Relaxed surfaces of AuMg2 (P6222)

Miller indices refer to the conventional cell with roughly a = 5.2 Å, c = 7.3 Å. A slab's termination, or an adsorbate's site, needn't be the most stable one. Unless it was free, the lattice is the bulk crystal's, which may come from another functional.

A (0001) slab (6 Au and 12 Mg atoms), relaxed in r2SCAN with the first 6 atoms held:
18
Lattice="5.0625 0 0 -2.5312 4.3842 0 0 0 26.8428" pbc="T T F"
Mg 1.309 0.756 12.169
Au -1.266 2.192 12.169
Mg 1.223 3.629 12.169
Au 2.531 0 14.674
Mg 0 1.511 14.674
Mg 2.531 2.873 14.674
Mg 0.031 1.476 7.102
Mg 2.501 2.908 7.102
Au 2.531 0 7.237
Mg 3.764 0.756 9.656
Au 1.266 2.192 9.679
Mg -1.232 3.629 9.656
Mg 3.759 0.747 17.186
Au 1.266 2.192 17.164
Mg -1.228 3.637 17.186
Au -1.266 2.192 19.606
Mg 1.263 0.765 19.741
Mg 1.268 3.62 19.741

A (11-21) slab (15 Au and 30 Mg atoms), relaxed in r2SCAN:
45
Lattice="8.7684 0 0 4.3842 7.9286 0 0 0 24.7964" pbc="T T F"
Mg 9.311 1.435 7.175
Mg 11.543 6.575 7.217
Mg 3.642 1.233 7.309
Mg 8.09 4.057 7.328
Mg 6.088 6.714 7.642
Au 6.608 1.566 7.692
Mg 4.984 3.897 7.749
Au 2.126 3.632 7.857
Au 8.885 6.587 7.887
Mg 8.022 0.216 9.698
Mg 5.091 0.442 9.836
Au 2.147 0.423 9.893
Mg 10.529 5.594 9.939
Mg 7.424 5.5 9.958
Mg 3.531 2.888 10.137
Mg 9.345 2.864 10.14
Au 4.599 5.514 10.054
Au 6.442 2.832 10.357
Mg 5.013 7.421 12.132
Mg 7.931 7.38 12.239
Au 10.868 7.412 12.173
Mg 3.032 4.696 12.398
Mg 6.087 4.696 12.398
Au 8.942 4.696 12.398
Au 2.099 1.98 12.623
Mg 7.931 2.012 12.558
Mg 5.013 1.971 12.665
Au 6.442 6.56 14.439
Au 4.599 3.879 14.743
Mg 9.345 6.528 14.657
Mg 12.299 6.504 14.659
Mg 7.424 3.893 14.839
Au 6.531 1.04 14.903
Mg 10.529 3.798 14.858
Mg 0.706 1.022 14.961
Mg 3.638 1.248 15.099
Au 8.885 2.805 16.909
Au 10.894 5.76 16.939
Mg 4.984 5.495 17.047
Au 6.608 7.827 17.104
Mg 6.088 2.678 17.154
Mg 8.026 0.23 17.487
Mg 8.09 5.335 17.469
Mg 4.927 0.029 17.622
Mg 2.774 2.817 17.579
